Relaxed surfaces of RbCu2TaTe4 (Ama2)

Miller indices refer to the conventional cell with roughly a = 8.4 Å, b = 20.9 Å, c = 6.1 Å. A slab's termination, or an adsorbate's site, needn't be the most stable one. Unless it was free, the lattice is the bulk crystal's, which may come from another functional.

A (010) slab (8 Cu, 4 Rb, 4 Ta and 16 Te atoms), relaxed in r2SCAN+rVV10:
32
Lattice="5.9501 0 0 0 8.1531 0 0 0 34.5961" pbc="T T F"
Te 2.914 2.038 7.904
Rb 3.005 6.115 8.593
Cu 1.462 2.038 10.043
Ta 4.41 2.038 10.035
Te 5.939 4.177 10.048
Te 5.939 8.053 10.048
Te 2.88 2.038 12.21
Cu 4.477 4.08 12.188
Te 2.865 6.115 12.194
Cu 4.477 8.149 12.188
Te 5.929 0.102 14.336
Te 5.929 3.974 14.336
Cu 1.437 6.115 14.344
Ta 4.418 6.115 14.338
Rb 2.972 2.038 15.968
Te 2.918 6.115 16.479
Te 5.893 2.038 18.117
Rb 5.947 6.115 18.628
Ta 1.443 2.038 20.258
Cu 4.412 2.038 20.252
Te 2.954 4.179 20.26
Te 2.954 8.051 20.26
Cu 1.502 0.004 22.408
Te 5.84 2.038 22.402
Cu 1.502 4.073 22.408
Te 5.855 6.115 22.387
Te 2.964 0.1 24.548
Te 2.964 3.976 24.548
Ta 1.435 6.115 24.561
Cu 4.437 6.115 24.553
Rb 0.03 2.038 26.003
Te 5.889 6.115 26.692
